Relaxed crystal structures

SiO2 (Fdd2), relaxed in r2SCAN:
{"group": "Fdd2", "cell": {"a": 27.199, "b": 13.227, "c": 4.68}, "sites": [["Si", "16b", 0.0872, 0.9682, 0.3588], ["Si", "16b", 0.0416, 0.8653, 0.83], ["Si", "16b", 0.0702, 0.1696, -0.0081], ["O", "16b", 0.0506, 0.9644, 0.6321], ["O", "16b", 0.0665, 0.8847, 0.1371], ["O", "16b", 0.0852, 0.0758, 0.1971], ["O", "16b", 0.1405, 0.935, 0.4846], ["O", "16b", 0.0688, 0.769, 0.6908], ["O", "16b", 0.9836, 0.8448, 0.8561]]}

SiO2 (C2/c), relaxed in r2SCAN:
{"group": "C2/c", "cell": {"a": 11.282, "b": 8.6, "c": 10.255, "beta": 107.33}, "sites": [["Si", "4e", 0, 0.8292, 0.25], ["Si", "8f", 0.1479, 0.0605, 0.44], ["Si", "8f", 0.2551, 0.644, 0.307], ["Si", "8f", 0.9905, 0.357, 0.3967], ["O", "8f", 0.03, 0.9437, 0.3822], ["O", "8f", 0.1194, 0.7224, 0.2625], ["O", "8f", 0.1007, 0.2332, 0.4608], ["O", "8f", 0.2211, 0.0685, 0.3267], ["O", "8f", 0.2381, 0.9925, 0.5817], ["O", "4e", 0, 0.415, 0.25], ["O", "4b", 0, 0.5, 0.5], ["O", "8f", 0.858, 0.2732, 0.3751]]}

SiO2 (Fddd), no spin, relaxed in r2SCAN:
{"group": "Fddd", "origin": 1, "cell": {"a": 27.677, "b": 14.709, "c": 4.585}, "sites": [["Si", "8a", 0, 0, 0], ["Si", "16e", 0.714, 0, 0], ["Si", "32h", 0.0829, 0.0928, 0.3529], ["O", "32h", 0.0337, 0.064, 0.1951], ["O", "32h", 0.0683, 0.1695, 0.5961], ["O", "16e", 0.6017, 0, 0], ["O", "16f", 0, 0.214, 0], ["O", "16c", 0.125, 0.125, 0.125]]}

SiO2 (R-3c), relaxed in r2SCAN:
{"group": "R-3c", "cell": {"a": 14.558, "c": 6.872}, "sites": [["Si", "36f", 0.0402, 0.2242, 0.4619], ["O", "18e", 0.2386, 0, 0.25], ["O", "18e", 0.4253, 0, 0.25], ["O", "36f", 0.0613, 0.1909, 0.9286]]}

SiO2 (R-3c), relaxed in r2SCAN:
{"group": "R-3c", "cell": {"a": 9.498, "c": 19.32}, "sites": [["Si", "36f", 0.3822, 0.2639, 0.0095], ["Si", "12c", 0, 0, 0.0844], ["O", "36f", 0.3143, 0.071, -0.0019], ["O", "36f", 0.5185, 0.3511, 0.9495], ["O", "18e", 0.1956, 0, 0.25], ["O", "6b", 0, 0, 0]]}
